Relaxed structures: Fm-3m LiBr(100) on Fm-3m Mg2Sn(110)

9 cells of LiBr(100) on 4 of Mg2Sn(110), with [01-2] along [1-1-1]; the film is strained by +1.1% and −4.7% in the plane and +1.4% along its normal. The learned potential PET-MAD placed the film on the substrate, for up to three pairs of terminations. DFT then relaxed up to 6 Å on each side of the interface, with the rest of the substrate held and the rest of the film rigid, and the same atoms of each slab alone.

The interface (63 Br, 63 Li, 80 Mg and 40 Sn atoms), relaxed in r2SCAN+rVV10:
246
Lattice="9.5282 6.7374 0 -9.5282 6.7374 0 0 0 56" pbc="T T F"
Sn -2.38 3.37 7.153
Sn 2.385 3.37 7.153
Sn -2.38 10.107 7.153
Sn 2.385 10.107 7.153
Mg 0.003 1.825 7.438
Mg -4.761 4.908 7.439
Mg 0.003 4.908 7.439
Mg 4.767 4.908 7.439
Mg -4.761 8.563 7.438
Mg 0.003 8.563 7.438
Mg 4.767 8.563 7.438
Mg 0.003 11.646 7.439
Sn -0.001 0 9.649
Mg -2.381 1.732 9.622
Mg 2.383 1.732 9.622
Mg -2.379 5.004 9.619
Mg 2.385 5.004 9.619
Sn -4.766 6.738 9.649
Sn -0.001 6.738 9.649
Sn 4.763 6.738 9.649
Mg -2.381 8.47 9.622
Mg 2.383 8.47 9.622
Mg -2.379 11.741 9.619
Mg 2.385 11.741 9.619
Mg 0 1.684 12.045
Sn -2.382 3.369 12.045
Sn 2.382 3.369 12.045
Mg -4.764 5.053 12.045
Mg 0 5.053 12.045
Mg 4.764 5.053 12.045
Mg -4.764 8.422 12.045
Mg 0 8.422 12.045
Mg 4.764 8.422 12.045
Sn -2.382 10.106 12.045
Sn 2.382 10.106 12.045
Mg 0 11.79 12.045
Sn 0 0 14.427
Mg -2.382 1.684 14.427
Mg 2.382 1.684 14.427
Mg -7.146 5.053 14.427
Mg -2.382 5.053 14.427
Mg 2.382 5.053 14.427
Mg 7.146 5.053 14.427
Sn -4.764 6.737 14.427
Sn 0 6.737 14.427
Sn 4.764 6.737 14.427
Mg -2.382 8.422 14.427
Mg 2.382 8.422 14.427
Mg 0 1.684 16.809
Sn -2.382 3.369 16.809
Sn 2.382 3.369 16.809
Mg -4.764 5.053 16.809
Mg 0 5.053 16.809
Mg 4.764 5.053 16.809
Mg -4.764 8.422 16.809
Mg 0 8.422 16.809
Mg 4.764 8.422 16.809
Sn -2.382 10.106 16.809
Sn 2.382 10.106 16.809
Mg 0 11.79 16.809
Sn 0 0 19.191
Mg -2.382 1.684 19.191
Mg 2.382 1.684 19.191
Mg -7.146 5.053 19.191
Mg -2.382 5.053 19.191
Mg 2.382 5.053 19.191
Mg 7.146 5.053 19.191
Sn -4.764 6.737 19.191
Sn 0 6.737 19.191
Sn 4.764 6.737 19.191
Mg -2.382 8.422 19.191
Mg 2.382 8.422 19.191
Mg 0 1.684 21.573
Sn -2.382 3.369 21.573
Sn 2.382 3.369 21.573
Mg -4.764 5.053 21.573
Mg 0 5.053 21.573
Mg 4.764 5.053 21.573
Mg -4.764 8.422 21.573
Mg 0 8.422 21.573
Mg 4.764 8.422 21.573
Sn -2.382 10.106 21.573
Sn 2.382 10.106 21.573
Mg 0 11.79 21.573
Sn 0 0 23.955
Mg -2.382 1.684 23.955
Mg 2.382 1.684 23.955
Mg -7.146 5.053 23.955
Mg -2.382 5.053 23.955
Mg 2.382 5.053 23.955
Mg 7.146 5.053 23.955
Sn -4.764 6.737 23.955
Sn 0 6.737 23.955
Sn 4.764 6.737 23.955
Mg -2.382 8.422 23.955
Mg 2.382 8.422 23.955
Mg 0.044 1.654 26.345
Mg 4.771 8.405 26.34
Sn -2.356 3.378 26.385
Sn 2.409 3.367 26.366
Mg -4.761 5.083 26.38
Mg 0.039 5.088 26.373
Mg 4.774 5.064 26.358
Mg -4.756 8.357 26.383
Mg -0.035 8.402 26.356
Sn -2.399 10.085 26.381
Sn 2.379 10.111 26.362
Mg -0.021 11.797 26.353
Mg 2.382 8.223 28.484
Mg 7.142 8.198 28.482
Mg -7.173 5.154 28.625
Mg -2.367 5.221 28.601
Mg -7.151 8.316 28.618
Mg 2.336 5.073 28.738
Mg 7.12 5.089 28.707
Sn 4.743 6.719 28.748
Mg -2.429 8.384 28.749
Sn -0.015 13.433 28.728
Sn -4.778 6.682 28.833
Sn -0.008 6.779 28.771
Br 1.767 3.202 30.715
Br -2.755 10.262 30.865
Li -8.606 7.189 31.391
Li 5.294 7.053 31.516
Li -4.896 5.405 31.61
Li 0.371 6.206 31.554
Br 1.951 11.553 32.061
Br -2.048 5.34 32.235
Br 4.97 9.439 32.294
Li -0.586 11.085 32.297
Li 3.651 3.575 32.433
Br 2.991 6.215 32.431
Br 8.036 7.076 32.367
Br -5.214 7.844 32.507
Li -2.661 7.888 32.537
Br -0.082 8.502 32.546
Li -2.106 2.821 32.721
Li 2.461 8.891 32.683
Li 8.286 6.994 35.039
Br -0.716 11.157 35.044
Br 3.588 3.638 35.083
Li -2.25 5.519 35.126
Li 3.019 6.258 35.105
Br -8.141 7.455 35.062
Li -5.456 7.696 35.062
Li 5.096 9.28 35.132
Li 2 11.61 35.106
Br -1.733 2.893 35.18
Br -4.893 5.143 35.163
Br 0.405 5.816 35.207
Br 5.642 6.63 35.195
Br -2.757 8.166 35.17
Li -0.133 8.45 35.165
Br 2.487 8.921 35.214
Li 0.94 3.256 35.397
Li -3.308 10.808 35.404
Li -1.738 2.883 37.907
Br 0.909 3.257 37.907
Li 3.555 3.632 37.907
Li -4.914 5.129 37.907
Br -2.268 5.503 37.907
Li 0.379 5.878 37.907
Br 3.026 6.252 37.907
Li 5.673 6.626 37.907
Br 8.319 7 37.907
Li -8.09 7.375 37.907
Br -5.444 7.749 37.907
Li -2.797 8.123 37.907
Br -0.15 8.498 37.907
Li 2.497 8.872 37.907
Br 5.143 9.246 37.907
Br -3.326 10.743 37.907
Li -0.679 11.118 37.907
Br 1.967 11.492 37.907
Br -1.738 2.883 40.665
Li 0.909 3.257 40.665
Br 3.555 3.632 40.665
Br -4.914 5.129 40.665
Li -2.268 5.503 40.665
Br 0.379 5.878 40.665
Li 3.026 6.252 40.665
Br 5.673 6.626 40.665
Li 8.319 7 40.665
Br -8.09 7.375 40.665
Li -5.444 7.749 40.665
Br -2.797 8.123 40.665
Li -0.15 8.498 40.665
Br 2.497 8.872 40.665
Li 5.143 9.246 40.665
Li -3.326 10.743 40.665
Br -0.679 11.118 40.665
Li 1.967 11.492 40.665
Li -1.738 2.883 43.423
Br 0.909 3.257 43.423
Li 3.555 3.632 43.423
Li -4.914 5.129 43.423
Br -2.268 5.503 43.423
Li 0.379 5.878 43.423
Br 3.026 6.252 43.423
Li 5.673 6.626 43.423
Br 8.319 7 43.423
Li -8.09 7.375 43.423
Br -5.444 7.749 43.423
Li -2.797 8.123 43.423
Br -0.15 8.498 43.423
Li 2.497 8.872 43.423
Br 5.143 9.246 43.423
Br -3.326 10.743 43.423
Li -0.679 11.118 43.423
Br 1.967 11.492 43.423
Br -1.731 2.881 46.133
Br 3.563 3.63 46.133
Br -4.907 5.127 46.133
Br 0.387 5.875 46.133
Br 5.68 6.624 46.133
Br -8.083 7.372 46.133
Br -2.79 8.121 46.133
Br 2.504 8.87 46.133
Br -0.672 11.116 46.133
Li 0.923 3.261 46.224
Li -2.253 5.507 46.224
Li 3.041 6.256 46.224
Li 8.334 7.004 46.224
Li -5.429 7.753 46.224
Li -0.136 8.502 46.224
Li 5.158 9.25 46.224
Li -3.312 10.747 46.224
Li 1.982 11.496 46.224
Li -1.743 2.887 48.703
Li 3.551 3.636 48.703
Li -4.919 5.133 48.703
Li 0.374 5.882 48.703
Li 5.668 6.63 48.703
Li -8.095 7.379 48.703
Li -2.802 8.128 48.703
Li 2.492 8.876 48.703
Li -0.684 11.122 48.703
Br 0.904 3.259 48.951
Br -2.272 5.505 48.951
Br 3.021 6.253 48.951
Br 8.315 7.002 48.951
Br -5.448 7.751 48.951
Br -0.155 8.499 48.951
Br 5.139 9.248 48.951
Br -3.331 10.745 48.951
Br 1.963 11.494 48.951

The strained slab of Fm-3m LiBr(100) alone (63 Br and 63 Li atoms), relaxed in r2SCAN+rVV10:
126
Lattice="9.5282 6.7374 0 -9.5282 6.7374 0 0 0 30.24" pbc="T T F"
Br 0.908 3.088 6.831
Br -2.268 5.335 6.83
Br 3.023 6.084 6.828
Br 8.319 6.832 6.829
Br -5.444 7.58 6.831
Br -0.151 8.328 6.829
Br 5.142 9.077 6.831
Br -3.33 10.576 6.832
Br 1.964 11.324 6.832
Li -1.744 2.716 7.086
Li 3.543 3.476 7.083
Li -4.922 4.963 7.086
Li 0.377 5.712 7.085
Li 5.67 6.463 7.088
Li -8.085 7.204 7.087
Li -2.8 7.956 7.083
Li 2.486 8.716 7.086
Li -0.691 10.961 7.086
Li 0.904 3.093 9.548
Li -2.27 5.34 9.54
Li 3.023 6.088 9.544
Li 8.318 6.837 9.546
Li -5.446 7.586 9.547
Li -3.332 10.579 9.545
Li -0.154 8.333 9.552
Li 5.141 9.082 9.552
Li 1.965 11.329 9.565
Br -1.741 2.716 9.657
Br 3.554 3.465 9.655
Br -4.915 4.963 9.657
Br 0.378 5.71 9.656
Br 5.673 6.462 9.658
Br -8.092 7.207 9.657
Br -2.798 7.956 9.656
Br 2.496 8.704 9.657
Br -0.681 10.952 9.656
Li -1.741 2.716 12.368
Br 0.906 3.09 12.368
Li 3.553 3.464 12.368
Li -4.917 4.962 12.368
Br -2.27 5.336 12.368
Li 0.377 5.71 12.368
Br 3.023 6.085 12.368
Li 5.67 6.459 12.368
Br 8.317 6.833 12.368
Li -8.093 7.207 12.368
Br -5.446 7.582 12.368
Li -2.799 7.956 12.368
Br -0.153 8.33 12.368
Li 2.494 8.705 12.368
Br 5.141 9.079 12.368
Br -3.329 10.576 12.368
Li -0.682 10.95 12.368
Br 1.965 11.325 12.368
Br -1.741 2.716 15.126
Li 0.906 3.09 15.126
Br 3.553 3.464 15.126
Br -4.917 4.962 15.126
Li -2.27 5.336 15.126
Br 0.377 5.71 15.126
Li 3.023 6.085 15.126
Br 5.67 6.459 15.126
Li 8.317 6.833 15.126
Br -8.093 7.207 15.126
Li -5.446 7.582 15.126
Br -2.799 7.956 15.126
Li -0.153 8.33 15.126
Br 2.494 8.705 15.126
Li 5.141 9.079 15.126
Li -3.329 10.576 15.126
Br -0.682 10.95 15.126
Li 1.965 11.325 15.126
Li -1.741 2.716 17.884
Br 0.906 3.09 17.884
Li 3.553 3.464 17.884
Li -4.917 4.962 17.884
Br -2.27 5.336 17.884
Li 0.377 5.71 17.884
Br 3.023 6.085 17.884
Li 5.67 6.459 17.884
Br 8.317 6.833 17.884
Li -8.093 7.207 17.884
Br -5.446 7.582 17.884
Li -2.799 7.956 17.884
Br -0.153 8.33 17.884
Li 2.494 8.705 17.884
Br 5.141 9.079 17.884
Br -3.329 10.576 17.884
Li -0.682 10.95 17.884
Br 1.965 11.325 17.884
Br -1.733 2.714 20.594
Br 3.56 3.462 20.594
Br -4.91 4.959 20.594
Br 0.384 5.708 20.594
Br 5.677 6.457 20.594
Br -8.085 7.205 20.594
Br -2.792 7.954 20.594
Br 2.501 8.702 20.594
Br -0.675 10.948 20.594
Li 0.92 3.094 20.685
Li -2.256 5.34 20.685
Li 3.038 6.088 20.685
Li 8.331 6.837 20.685
Li -5.432 7.586 20.685
Li -0.138 8.334 20.685
Li 5.155 9.083 20.685
Li -3.314 10.58 20.685
Li 1.979 11.329 20.685
Li -1.746 2.72 23.164
Li 3.548 3.469 23.164
Li -4.922 4.966 23.164
Li 0.372 5.715 23.164
Li 5.665 6.463 23.164
Li -8.098 7.212 23.164
Li -2.804 7.96 23.164
Li 2.489 8.709 23.164
Li -0.687 10.955 23.164
Br 0.901 3.092 23.412
Br -2.275 5.338 23.412
Br 3.019 6.086 23.412
Br 8.312 6.835 23.412
Br -5.451 7.583 23.412
Br -0.157 8.332 23.412
Br 5.136 9.081 23.412
Br -3.333 10.578 23.412
Br 1.96 11.326 23.412
